Relaxed structures from a DFT study of interstitial Ta in Si3N4 (P63/m)

They can include metastable forms and reference structures, such as a clean host or a free molecule. Learned potentials proposed many of the starting structures, and made any amorphous part.

A periodic cell (N96Si72Ta, charge +2, net moment 3 μB), relaxed in HSE06:
169
Lattice="0 -13.1593 0 11.3963 -6.5797 0 -3.7988 6.5797 11.6104" pbc="T T T"
Ta -0.001 0 0.001
N 8.635 -15.354 0.719
Si 5.407 -14.679 0.727
Si 10.008 -14.296 0.727
N 5.177 -12.961 0.719
N 1.296 -11.304 0.713
N 8.979 -11.163 0.719
Si 7.376 -10.503 0.727
N 0.002 -8.752 0.719
N 7.577 -8.781 0.719
N 4.807 -8.743 0.729
Si 1.602 -8.085 0.729
Si 6.2 -7.729 0.729
N 1.42 -6.372 0.729
N 9.141 -6.385 0.713
N 5.167 -4.624 0.729
Si 3.592 -3.925 0.729
N 3.815 -2.207 0.719
N 0.958 -2.05 0.713
Si -0.245 -10.427 0.76
Si 9.152 -8.158 0.76
Si 2.488 -1.155 0.76
N 10.363 -17.534 2.195
Si 7.817 -15.84 2.174
N 6.235 -15.132 2.172
N 2.426 -13.367 2.195
N 9.986 -13.352 2.172
Si 5.165 -12.01 2.174
Si 2.21 -11.651 2.205
Si 9.809 -11.628 2.174
N 3.782 -10.963 2.158
N 6.57 -10.994 2.172
Si 4.003 -9.248 2.182
N 2.411 -8.566 2.176
N 10.002 -8.577 2.195
N 6.212 -6.788 2.176
Si 1.385 -5.423 2.181
Si 8.984 -5.42 2.205
Si 6.007 -5.068 2.182
N 0.01 -4.374 2.158
N 2.772 -4.386 2.176
N 7.602 -4.402 2.158
Si 0.201 -2.668 2.205
N 8.621 -15.337 3.62
Si 5.396 -14.679 3.626
Si 10.014 -14.305 3.626
N 5.199 -12.957 3.62
N 1.36 -11.199 3.633
N 8.971 -11.184 3.62
Si 7.381 -10.494 3.626
N -0.002 -8.764 3.628
N 4.811 -8.75 3.626
N 7.59 -8.779 3.628
Si 1.589 -8.095 3.634
Si 6.215 -7.736 3.634
N 1.412 -6.372 3.625
N 9.018 -6.382 3.633
N 5.172 -4.617 3.625
Si 3.591 -3.909 3.634
N 1.017 -2.158 3.633
N 3.807 -2.197 3.628
Si -0.215 -10.472 3.654
Si 9.176 -8.109 3.654
Si 2.434 -1.158 3.654
Si 5.172 -12.008 5.071
Si 2.206 -11.64 5.091
N 3.795 -10.966 5.072
N 6.575 -10.991 5.074
Si 4.007 -9.251 5.08
N 2.422 -8.55 5.08
N -1.41 -6.779 5.074
N 6.192 -6.786 5.08
Si 1.381 -5.424 5.08
Si 8.977 -5.429 5.091
Si -1.59 -5.056 5.071
Si 6.008 -5.064 5.08
N 0.002 -4.383 5.072
N 2.78 -4.403 5.08
N 7.599 -4.39 5.072
Si 0.212 -2.671 5.091
Si 7.812 -2.676 5.071
N -1.374 -1.974 5.091
N 6.23 -1.969 5.074
N 2.396 -0.203 5.091
N -1.023 2.177 5.091
N 8.62 -15.336 6.52
N 5.2 -12.957 6.52
N 1.367 -11.19 6.537
N 8.971 -11.185 6.52
Si -0.216 -10.484 6.54
Si 7.384 -10.489 6.52
N -0.002 -8.77 6.539
N 4.816 -8.756 6.531
N 7.595 -8.776 6.539
Si 1.589 -8.096 6.531
Si 9.186 -8.104 6.54
Si -1.38 -7.731 6.52
Si 6.216 -7.735 6.531
N 1.404 -6.373 6.531
N 9.007 -6.38 6.537
N 5.174 -4.61 6.531
Si 3.59 -3.908 6.531
N 1.021 -2.169 6.537
N 3.802 -2.194 6.539
Si 5.391 -1.52 6.52
Si 2.424 -1.152 6.541
Si 5.163 -12.002 7.957
N 3.79 -10.963 7.983
N 6.58 -11.001 7.978
Si 4.006 -9.251 7.977
N 2.425 -8.542 7.986
N -1.421 -6.778 7.978
N 6.185 -6.788 7.986
Si 1.381 -5.424 7.977
Si -1.579 -5.051 7.957
Si 6.008 -5.065 7.977
N 0.006 -4.381 7.983
N 2.785 -4.409 7.985
N 7.598 -4.395 7.983
Si 0.215 -2.666 7.985
Si 7.811 -2.687 7.957
N -1.375 -1.975 7.991
N 6.237 -1.96 7.978
N 2.397 -0.202 7.991
Si -2.417 1.146 7.985
Si 2.2 1.52 7.985
N -1.024 2.177 7.991
Si 7.396 -10.491 9.406
N 4.825 -8.774 9.435
Si 1.59 -8.092 9.429
Si -1.388 -7.74 9.406
Si 6.212 -7.736 9.43
N 1.385 -6.372 9.435
N -2.406 -4.582 9.416
N 5.185 -4.593 9.435
Si 3.593 -3.911 9.429
N 1.027 -2.165 9.439
Si -2.212 -1.532 9.436
Si 5.387 -1.508 9.406
Si 2.432 -1.15 9.437
N -2.39 0.193 9.439
N 5.17 0.208 9.416
N 1.361 1.972 9.439
Si -0.221 2.681 9.437
N -2.766 4.374 9.416
N -0.006 -8.758 9.453
N 7.586 -8.785 9.453
N 3.814 -2.196 9.453
Si 5.108 -12.005 10.851
N 6.639 -11.11 10.898
N 3.781 -10.953 10.892
Si 4.004 -9.234 10.882
N 2.429 -8.535 10.882
N -1.545 -6.775 10.898
N 6.177 -6.788 10.882
Si 1.396 -5.431 10.882
Si 5.994 -5.074 10.882
Si -1.555 -5.002 10.851
N 0.019 -4.378 10.892
N 2.79 -4.417 10.882
N 7.594 -4.408 10.892
Si 0.22 -2.656 10.884
Si 7.841 -2.732 10.851
N -1.383 -1.997 10.892
N 6.301 -1.855 10.898
N 2.42 -0.199 10.892
Si -2.412 1.137 10.884
Si 2.19 1.52 10.884
N -1.038 2.195 10.892

A periodic cell (N96Si72Ta, charge +1, net moment 2 μB), relaxed in HSE06:
169
Lattice="0 -13.1593 0 11.3963 -6.5797 0 -3.7988 6.5797 11.6104" pbc="T T T"
N 8.616 -15.335 0.724
Si 5.387 -14.677 0.726
Si 10.016 -14.314 0.726
N 5.204 -12.954 0.725
N 1.375 -11.185 0.712
N 8.971 -11.19 0.724
Si -0.212 -10.489 0.71
Si 7.387 -10.488 0.726
N -0.002 -8.776 0.731
N 7.599 -8.773 0.734
N 4.819 -8.748 0.736
Si 1.588 -8.102 0.737
Si 9.19 -8.099 0.716
Si 6.222 -7.731 0.738
N 1.407 -6.38 0.733
N 8.998 -6.377 0.711
N 5.169 -4.609 0.733
Si 3.585 -3.907 0.739
N 1.021 -2.176 0.708
N 3.797 -2.192 0.735
Si 2.418 -1.152 0.714
Si 0.216 -2.693 2.149
N 10.379 -17.58 2.161
Si 7.807 -15.827 2.174
N 6.227 -15.12 2.179
N 2.384 -13.357 2.166
N 9.98 -13.368 2.179
Si 5.18 -12.005 2.173
Si 2.219 -11.63 2.154
Si 9.805 -11.645 2.173
N 3.807 -10.96 2.174
N 6.585 -10.992 2.18
Si 4.012 -9.245 2.184
N 2.425 -8.547 2.187
N 10.035 -8.542 2.169
N 6.191 -6.782 2.187
Si 1.38 -5.434 2.182
Si 8.962 -5.421 2.151
Si 6.002 -5.059 2.182
N -0.002 -4.4 2.166
N 2.781 -4.413 2.186
N 7.59 -4.379 2.173
N 8.622 -15.344 3.63
Si 5.39 -14.674 3.625
Si 10.014 -14.311 3.628
N 5.19 -12.953 3.629
N 1.398 -11.153 3.605
N 8.983 -11.178 3.63
Si -0.203 -10.49 3.595
Si 7.393 -10.493 3.626
N -0.009 -8.78 3.636
N 7.606 -8.779 3.639
N 4.822 -8.746 3.636
Si 1.585 -8.105 3.634
Si 9.182 -8.088 3.601
Si 6.228 -7.731 3.634
N 1.401 -6.379 3.638
N 8.946 -6.375 3.597
N 5.165 -4.608 3.635
Si 3.579 -3.902 3.634
N 1.062 -2.236 3.58
N 3.8 -2.185 3.638
Si 2.413 -1.165 3.596
Si 8.928 -5.433 5.041
Si 0.246 -2.647 5.045
Si 5.19 -12.007 5.076
Si 2.23 -11.608 5.05
N 3.812 -10.963 5.079
N 6.587 -10.993 5.078
Si 4.012 -9.243 5.081
N 2.416 -8.569 5.087
N -1.401 -6.781 5.08
N 6.21 -6.781 5.088
Si 1.372 -5.423 5.082
Si -1.582 -5.057 5.078
Si 5.995 -5.06 5.081
N 0.004 -4.361 5.085
N 2.771 -4.397 5.088
N 7.587 -4.379 5.084
Si 7.804 -2.661 5.077
N 6.226 -1.961 5.077
N -1.331 -1.864 5.085
N 2.28 -0.212 5.081
N -0.974 2.074 5.062
Ta -0.001 0 5.806
N 8.624 -15.343 6.523
N 5.185 -12.959 6.523
N 1.33 -11.296 6.526
N 8.979 -11.171 6.524
Si 7.383 -10.497 6.531
N -0.005 -8.798 6.526
N 7.583 -8.777 6.532
N 4.808 -8.746 6.534
Si 1.58 -8.103 6.533
Si -1.374 -7.736 6.529
Si 6.205 -7.732 6.535
N 1.4 -6.379 6.531
N 9.114 -6.368 6.531
N 5.169 -4.619 6.534
Si 3.591 -3.919 6.534
N 3.808 -2.201 6.528
N 0.972 -2.075 6.55
Si 5.399 -1.52 6.53
Si -0.247 -10.512 6.566
Si 9.165 -8.132 6.561
Si 2.466 -1.147 6.57
Si 5.167 -12.009 7.978
N 3.789 -10.96 7.972
N 6.573 -10.994 7.975
Si 4.002 -9.247 7.985
N 2.411 -8.561 7.981
N -1.403 -6.78 7.973
N 6.205 -6.787 7.982
Si 1.38 -5.428 7.983
Si -1.586 -5.055 7.977
Si 6.005 -5.065 7.986
N 0.008 -4.38 7.976
N 2.773 -4.396 7.981
N 7.595 -4.395 7.973
Si 0.201 -2.67 8.016
Si 7.816 -2.678 7.978
N -1.399 -2.007 8.007
N 6.23 -1.972 7.976
N 2.449 -0.205 8.015
Si -2.414 1.165 8.015
Si 2.213 1.508 8.011
N -1.063 2.235 8.031
Si 7.383 -10.494 9.427
N 0.001 -8.76 9.445
N 7.588 -8.779 9.438
N 4.81 -8.748 9.431
Si 1.59 -8.094 9.439
Si -1.382 -7.726 9.429
Si 6.215 -7.735 9.438
N 1.415 -6.372 9.433
N -2.427 -4.612 9.424
N 5.168 -4.619 9.433
Si 3.588 -3.912 9.438
N 3.805 -2.201 9.438
Si 5.393 -1.521 9.429
N -2.385 0.197 9.445
N 5.204 0.202 9.424
N 1.36 1.962 9.442
N -2.782 4.413 9.425
N 1.016 -2.159 9.451
Si -2.221 -1.529 9.457
Si 2.433 -1.159 9.461
Si -0.218 2.692 9.463
Si 5.173 -12.008 10.873
N 3.796 -10.966 10.877
N 6.576 -10.991 10.875
Si 4.008 -9.252 10.885
N 2.424 -8.549 10.887
N -1.408 -6.779 10.878
N 6.191 -6.785 10.886
Si 1.379 -5.425 10.885
Si -1.59 -5.057 10.875
Si 6.008 -5.062 10.885
N 0.001 -4.384 10.881
N 2.779 -4.404 10.887
N 7.598 -4.388 10.876
Si 0.211 -2.67 10.901
Si 7.81 -2.673 10.872
N -1.376 -1.975 10.899
N 6.226 -1.971 10.878
N 2.397 -0.203 10.9
Si -2.42 1.152 10.898
Si 2.205 1.519 10.896
N -1.022 2.176 10.903

A periodic cell (N96Si72Ta, net moment 1 μB), relaxed in HSE06:
169
Lattice="0 -13.1593 0 11.3963 -6.5797 0 -3.7988 6.5797 11.6104" pbc="T T T"
N 8.663 -15.401 0.671
Si 5.379 -14.669 0.687
Si 10.014 -14.326 0.687
N 5.123 -12.961 0.67
N 1.373 -11.188 0.737
N 9.005 -11.115 0.671
Si -0.213 -10.483 0.734
Si 7.399 -10.483 0.687
N 0.007 -8.768 0.723
N 4.82 -8.761 0.727
N 7.59 -8.769 0.723
Si 1.594 -8.096 0.725
Si 9.185 -8.102 0.734
Si 6.214 -7.73 0.725
N 1.398 -6.373 0.727
N 9.001 -6.376 0.737
N 5.177 -4.604 0.727
Si 3.587 -3.912 0.725
N 1.02 -2.175 0.737
N 3.799 -2.202 0.723
Si 2.423 -1.153 0.734
Si 7.834 -15.797 2.141
Si 5.194 -12.045 2.14
Si 9.764 -11.636 2.141
N 10.373 -17.556 2.186
N 6.25 -15.046 2.153
N 2.402 -13.364 2.186
N 9.906 -13.382 2.153
Si 2.218 -11.639 2.181
N 3.817 -10.98 2.175
N 6.636 -11.049 2.153
Si 4.008 -9.262 2.174
N 2.424 -8.555 2.176
N 10.017 -8.557 2.186
N 6.196 -6.782 2.176
Si 1.37 -5.42 2.174
Si 8.971 -5.418 2.181
Si 6.017 -5.056 2.174
N -0.022 -4.395 2.175
N 2.775 -4.402 2.176
N 7.6 -4.363 2.175
Si 0.206 -2.681 2.181
Ta 7.597 -13.159 2.903
N 1.374 -11.184 3.629
Si -0.21 -10.476 3.631
N -0.019 -8.758 3.63
N 4.821 -8.762 3.619
N 7.594 -8.796 3.63
Si 1.58 -8.099 3.624
Si 9.177 -8.103 3.631
Si 6.224 -7.741 3.624
N 1.396 -6.374 3.619
N 8.998 -6.377 3.629
N 5.177 -4.602 3.619
Si 3.591 -3.899 3.623
N 1.023 -2.177 3.629
N 3.82 -2.184 3.63
Si 2.428 -1.16 3.631
N 8.558 -15.269 3.652
Si 5.431 -14.683 3.664
Si 10 -14.273 3.665
N 5.289 -12.936 3.652
N 8.944 -11.272 3.652
Si 7.361 -10.521 3.664
Si 5.18 -11.993 5.118
Si 2.204 -11.643 5.08
N 3.791 -10.97 5.082
N 6.531 -10.918 5.134
Si 4.011 -9.255 5.071
N 2.425 -8.551 5.068
N -1.325 -6.777 5.134
N 6.193 -6.783 5.068
Si 1.375 -5.426 5.071
Si 8.98 -5.429 5.08
Si -1.581 -5.07 5.118
Si 6.009 -5.057 5.071
N -0.001 -4.378 5.081
N 2.778 -4.404 5.068
N 7.605 -4.39 5.082
Si 0.211 -2.667 5.08
Si 7.795 -2.676 5.118
N -1.379 -1.975 5.078
N 6.189 -2.044 5.134
N 2.4 -0.206 5.078
N -1.022 2.182 5.078
N 1.368 -11.201 6.53
Si -0.211 -10.492 6.535
N 0.009 -8.783 6.544
N 7.601 -8.76 6.544
N 4.812 -8.743 6.519
Si 1.595 -8.099 6.521
Si 9.191 -8.096 6.535
Si 6.217 -7.728 6.521
N 1.418 -6.375 6.519
N 9.016 -6.373 6.53
N 5.165 -4.62 6.52
Si 3.584 -3.911 6.521
N 1.011 -2.164 6.53
N 3.785 -2.196 6.544
Si 2.415 -1.151 6.535
N 8.619 -15.323 6.553
N 5.212 -12.962 6.552
N 8.96 -11.192 6.553
Si 7.382 -10.468 6.56
Si -1.361 -7.739 6.56
Si 5.374 -1.532 6.56
Si 5.179 -12.007 7.999
N 3.799 -10.967 7.976
N 6.575 -10.981 8.004
Si 4.011 -9.252 7.966
N 2.427 -8.551 7.97
N -1.401 -6.783 8.004
N 6.192 -6.781 7.97
Si 1.377 -5.427 7.966
Si -1.592 -5.061 7.999
Si 6.007 -5.059 7.966
N -0.002 -4.386 7.976
N 2.776 -4.406 7.97
N 7.597 -4.385 7.977
Si 0.21 -2.673 7.981
Si 7.808 -2.67 7.999
N -1.373 -1.97 7.985
N 6.222 -1.973 8.004
N 2.392 -0.203 7.985
Si -2.421 1.154 7.981
Si 2.209 1.519 7.981
N -1.02 2.173 7.985
Si 7.385 -10.487 9.449
N 0.001 -8.773 9.439
N 4.82 -8.757 9.411
N 7.596 -8.772 9.439
Si 1.591 -8.098 9.416
Si -1.378 -7.732 9.449
Si 6.217 -7.732 9.417
N 1.401 -6.376 9.411
N -2.428 -4.608 9.446
N 5.173 -4.606 9.411
Si 3.587 -3.909 9.416
N 1.019 -2.173 9.431
N 3.798 -2.194 9.439
Si -2.21 -1.519 9.434
Si 5.389 -1.52 9.449
Si 2.42 -1.154 9.434
N -2.393 0.204 9.431
N 5.203 0.202 9.446
N 1.372 1.97 9.431
Si -0.211 2.673 9.434
N -2.777 4.407 9.446
Si 5.179 -12.011 10.894
N 3.795 -10.979 10.872
N 6.584 -10.996 10.896
Si 4.014 -9.27 10.855
N 2.435 -8.546 10.863
N -1.419 -6.784 10.896
N 6.184 -6.777 10.863
Si 1.36 -5.42 10.855
Si -1.596 -5.06 10.894
Si 6.021 -5.048 10.855
N -0.01 -4.376 10.871
N 2.776 -4.415 10.863
N 7.61 -4.383 10.872
Si 0.21 -2.667 10.881
Si 7.811 -2.668 10.894
N -1.369 -1.958 10.885
N 6.23 -1.959 10.896
N 2.379 -0.206 10.885
Si -2.416 1.151 10.881
Si 2.204 1.517 10.881
N -1.012 2.164 10.885

A periodic cell (N96Si72Ta, charge +2, net moment 3 μB), relaxed in DD-r2SCAN (24.8% exact exchange):
169
Lattice="0 -13.1054 0 11.3496 -6.5527 0 -3.7832 6.5527 11.5686" pbc="T T T"
Ta -0.001 0 0
N 8.596 -15.291 0.717
Si 5.385 -14.616 0.724
Si 9.964 -14.239 0.725
N 5.157 -12.905 0.717
N 1.296 -11.251 0.71
N 8.943 -11.12 0.717
Si 7.348 -10.462 0.724
N 0.002 -8.714 0.716
N 4.785 -8.708 0.727
N 7.544 -8.746 0.716
Si 1.595 -8.05 0.727
Si 6.173 -7.699 0.727
N 9.094 -6.357 0.71
N 1.414 -6.344 0.727
N 5.148 -4.607 0.727
Si 3.58 -3.91 0.727
N 3.801 -2.198 0.716
N 0.957 -2.051 0.71
Si -0.24 -10.381 0.757
Si 9.109 -8.122 0.757
Si 2.478 -1.155 0.757
N 10.323 -17.463 2.185
Si 7.782 -15.774 2.167
N 6.207 -15.068 2.165
N 2.414 -13.315 2.185
N 9.945 -13.3 2.165
Si 5.146 -11.959 2.167
Si 2.203 -11.605 2.196
Si 9.769 -11.584 2.167
N 3.768 -10.918 2.151
N 6.545 -10.948 2.165
Si 3.985 -9.21 2.174
N 2.4 -8.529 2.169
N 9.96 -8.539 2.185
N 6.186 -6.762 2.169
Si 1.38 -5.4 2.174
Si 8.947 -5.395 2.196
Si 5.982 -5.049 2.174
N 0.009 -4.357 2.151
N 2.762 -4.367 2.169
N 7.57 -4.383 2.151
Si 0.198 -2.659 2.196
N 8.583 -15.276 3.608
Si 5.373 -14.617 3.614
Si 9.971 -14.249 3.614
N 5.177 -12.902 3.608
N 1.357 -11.155 3.619
N 8.937 -11.139 3.608
Si 7.354 -10.451 3.614
Si -0.212 -10.431 3.639
N -0.002 -8.729 3.614
N 4.79 -8.716 3.613
N 7.56 -8.742 3.614
Si 1.581 -8.06 3.621
Si 9.138 -8.073 3.639
Si 6.188 -7.706 3.621
N 8.981 -6.353 3.619
N 1.405 -6.343 3.613
N 5.152 -4.599 3.613
Si 3.578 -3.893 3.62
N 1.01 -2.151 3.619
N 3.79 -2.187 3.614
Si 2.421 -1.155 3.639
Si 5.153 -11.957 5.053
Si 2.197 -11.595 5.072
N 3.779 -10.921 5.054
N 6.55 -10.944 5.057
Si 3.987 -9.213 5.062
N 2.41 -8.514 5.062
N -1.404 -6.754 5.057
N 6.167 -6.761 5.062
Si 1.376 -5.4 5.062
Si 8.941 -5.405 5.072
Si -1.582 -5.038 5.053
Si 5.984 -5.045 5.062
N 0.002 -4.365 5.054
N 2.771 -4.384 5.062
N 7.567 -4.372 5.054
Si 0.209 -2.659 5.072
Si 7.777 -2.664 5.053
N -1.371 -1.965 5.071
N 6.202 -1.96 5.057
N 2.386 -0.204 5.072
N -1.017 2.169 5.071
N 8.582 -15.274 6.498
N 5.179 -12.901 6.498
N 1.363 -11.145 6.513
N 8.936 -11.141 6.498
Si -0.212 -10.441 6.516
Si 7.356 -10.447 6.498
N -0.002 -8.734 6.516
N 4.794 -8.722 6.507
N 7.563 -8.74 6.515
Si 1.581 -8.06 6.507
Si 9.147 -8.068 6.516
Si -1.376 -7.701 6.498
Si 6.189 -7.705 6.508
N 8.969 -6.352 6.513
N 1.398 -6.345 6.507
N 5.155 -4.592 6.507
Si 3.578 -3.893 6.507
N 1.015 -2.161 6.513
N 3.786 -2.185 6.516
Si 5.367 -1.511 6.498
Si 2.412 -1.149 6.516
Si 5.144 -11.951 7.93
Si 3.987 -9.213 7.949
Si 1.377 -5.4 7.949
Si -1.573 -5.033 7.93
Si 5.984 -5.046 7.949
Si 7.777 -2.675 7.93
N 6.555 -10.955 7.951
N 3.775 -10.919 7.955
N 2.412 -8.507 7.957
N -1.416 -6.753 7.951
N 6.16 -6.762 7.957
N 0.005 -4.363 7.955
N 2.775 -4.39 7.957
N 7.567 -4.376 7.955
Si 0.211 -2.655 7.956
N -1.372 -1.967 7.962
N 6.208 -1.951 7.951
N 2.388 -0.204 7.962
Si -2.406 1.143 7.956
Si 2.192 1.511 7.956
N -1.018 2.17 7.962
Si 7.367 -10.447 9.373
N -0.005 -8.723 9.419
N 4.803 -8.738 9.401
N 7.556 -8.748 9.419
Si 1.583 -8.056 9.396
Si -1.382 -7.71 9.373
Si 6.185 -7.706 9.396
N 1.379 -6.344 9.401
N -2.395 -4.567 9.385
N 5.165 -4.576 9.401
Si 3.58 -3.896 9.396
N 1.02 -2.158 9.405
N 3.797 -2.187 9.419
Si -2.204 -1.522 9.402
Si 5.362 -1.501 9.373
Si 2.419 -1.147 9.402
N -2.38 0.195 9.405
N 5.151 0.209 9.384
N 1.358 1.963 9.405
Si -0.217 2.669 9.402
N -2.758 4.357 9.385
Si 5.087 -11.951 10.813
Si 3.985 -9.196 10.843
N 2.417 -8.499 10.843
N 6.151 -6.762 10.843
Si 1.392 -5.407 10.843
Si 5.97 -5.056 10.843
Si -1.544 -4.983 10.813
N 2.78 -4.398 10.843
Si 7.805 -2.724 10.813
Si 0.217 -2.644 10.845
Si -2.399 1.133 10.845
Si 2.18 1.511 10.845
N 6.608 -11.055 10.86
N 3.764 -10.907 10.853
N -1.529 -6.749 10.86
N 0.021 -4.359 10.853
N 7.563 -4.392 10.853
N -1.378 -1.986 10.852
N 6.269 -1.855 10.86
N 2.408 -0.2 10.852
N -1.031 2.185 10.852

A periodic cell (N96Si72Ta, charge +1, net moment 2 μB), relaxed in DD-r2SCAN (24.8% exact exchange):
169
Lattice="0 -13.1054 0 11.3496 -6.5527 0 -3.7832 6.5527 11.5686" pbc="T T T"
N 8.579 -15.274 0.722
Si 5.364 -14.615 0.724
Si 9.973 -14.258 0.723
N 5.182 -12.899 0.722
N 1.371 -11.14 0.711
N 8.936 -11.145 0.722
Si -0.209 -10.447 0.709
Si 7.359 -10.445 0.724
N -0.002 -8.74 0.728
N 4.797 -8.714 0.732
N 7.568 -8.737 0.731
Si 1.581 -8.067 0.733
Si 9.151 -8.064 0.714
Si 6.194 -7.701 0.734
N 1.401 -6.352 0.73
N 8.961 -6.349 0.71
N 5.15 -4.591 0.73
Si 3.572 -3.891 0.736
N 1.014 -2.169 0.707
N 3.781 -2.183 0.732
Si 2.406 -1.149 0.712
Si 2.21 -11.585 2.148
Si 8.928 -5.398 2.145
Si 0.213 -2.681 2.142
N 10.339 -17.506 2.155
Si 7.773 -15.762 2.166
N 6.199 -15.058 2.171
N 2.374 -13.305 2.16
N 9.94 -13.315 2.171
Si 5.16 -11.953 2.165
Si 9.765 -11.599 2.165
N 3.79 -10.916 2.166
N 6.559 -10.945 2.172
Si 3.993 -9.207 2.175
N 2.413 -8.512 2.178
N 9.992 -8.506 2.163
N 6.166 -6.756 2.178
Si 1.376 -5.409 2.174
Si 5.978 -5.041 2.174
N -0.003 -4.381 2.159
N 2.771 -4.394 2.178
N 7.56 -4.362 2.166
N 8.584 -15.281 3.617
Si 5.367 -14.612 3.612
Si 9.972 -14.254 3.615
N 5.17 -12.897 3.616
N 1.393 -11.11 3.594
N 8.948 -11.134 3.617
Si 7.364 -10.45 3.613
Si -0.2 -10.445 3.584
N -0.009 -8.743 3.622
N 4.799 -8.711 3.622
N 7.573 -8.743 3.626
Si 1.578 -8.068 3.621
Si 9.142 -8.054 3.589
Si 6.199 -7.701 3.62
N 1.396 -6.35 3.624
N 8.912 -6.347 3.587
N 5.145 -4.591 3.621
Si 3.567 -3.887 3.62
N 1.056 -2.228 3.569
N 3.786 -2.177 3.624
Si 2.403 -1.163 3.585
Si 2.224 -11.562 5.033
Si 8.889 -5.405 5.025
Si 0.242 -2.639 5.027
N -0.975 2.075 5.044
Si 5.171 -11.956 5.058
N 3.797 -10.917 5.061
N 6.562 -10.947 5.059
Si 3.993 -9.204 5.062
N 2.404 -8.531 5.068
N -1.396 -6.755 5.062
N 6.183 -6.755 5.069
Si 1.369 -5.4 5.064
Si -1.575 -5.038 5.06
Si 5.97 -5.042 5.062
N 2.762 -4.378 5.069
N 7.553 -4.359 5.065
N 0.004 -4.345 5.067
Si 7.77 -2.649 5.059
N 6.199 -1.951 5.058
N -1.333 -1.866 5.067
N 2.283 -0.213 5.063
Ta -0.001 0 5.785
N 8.586 -15.28 6.5
N 5.165 -12.903 6.501
N 1.332 -11.24 6.502
N 8.943 -11.128 6.502
Si -0.243 -10.467 6.543
Si 7.355 -10.455 6.507
N -0.005 -8.76 6.502
N 4.786 -8.711 6.51
N 7.551 -8.742 6.509
Si 1.573 -8.067 6.509
Si 9.124 -8.096 6.536
Si -1.371 -7.706 6.505
Si 6.177 -7.702 6.512
N 1.394 -6.35 6.508
N 9.064 -6.34 6.506
N 5.149 -4.602 6.511
Si 3.578 -3.904 6.51
N 3.795 -2.194 6.505
N 0.973 -2.075 6.525
Si 5.378 -1.511 6.507
Si 2.459 -1.148 6.545
Si 5.149 -11.957 7.95
N 3.775 -10.916 7.944
N 6.549 -10.947 7.947
N -1.397 -6.755 7.945
Si -1.58 -5.038 7.949
N 0.007 -4.363 7.947
N 7.562 -4.376 7.945
Si 7.781 -2.666 7.95
N 6.203 -1.962 7.948
Si 3.984 -9.208 7.956
N 2.4 -8.524 7.953
N 6.178 -6.761 7.954
Si 1.376 -5.405 7.954
Si 5.981 -5.047 7.957
N 2.764 -4.377 7.952
Si 0.198 -2.66 7.985
N -1.395 -1.996 7.975
N 2.436 -0.206 7.982
Si -2.405 1.163 7.984
Si 2.206 1.501 7.98
N -1.057 2.227 8
Si 7.355 -10.451 9.394
N 0.001 -8.724 9.411
N 4.789 -8.714 9.398
N 7.558 -8.743 9.403
Si 1.583 -8.059 9.405
Si -1.378 -7.697 9.396
Si 6.188 -7.705 9.404
N 1.408 -6.344 9.399
N -2.415 -4.594 9.391
N 5.149 -4.601 9.399
Si 3.575 -3.896 9.404
N 1.009 -2.152 9.414
N 3.788 -2.191 9.403
Si -2.212 -1.52 9.421
Si 5.37 -1.513 9.396
Si 2.42 -1.155 9.425
N -2.376 0.199 9.409
N 5.182 0.203 9.391
N 1.356 1.953 9.406
Si -0.215 2.68 9.427
N -2.773 4.393 9.392
Si 5.154 -11.957 10.835
N 3.78 -10.921 10.839
N 6.551 -10.944 10.837
Si 3.988 -9.213 10.846
N 2.412 -8.513 10.848
N -1.402 -6.754 10.84
N 6.166 -6.76 10.847
Si 1.375 -5.401 10.846
Si -1.582 -5.039 10.836
Si 5.984 -5.044 10.846
N 0.001 -4.366 10.842
N 2.769 -4.385 10.848
N 7.567 -4.37 10.837
Si 7.775 -2.662 10.834
N 6.198 -1.962 10.84
Si 0.207 -2.659 10.86
N -1.372 -1.965 10.858
N 2.386 -0.204 10.859
Si -2.408 1.149 10.857
Si 2.197 1.511 10.855
N -1.016 2.168 10.863
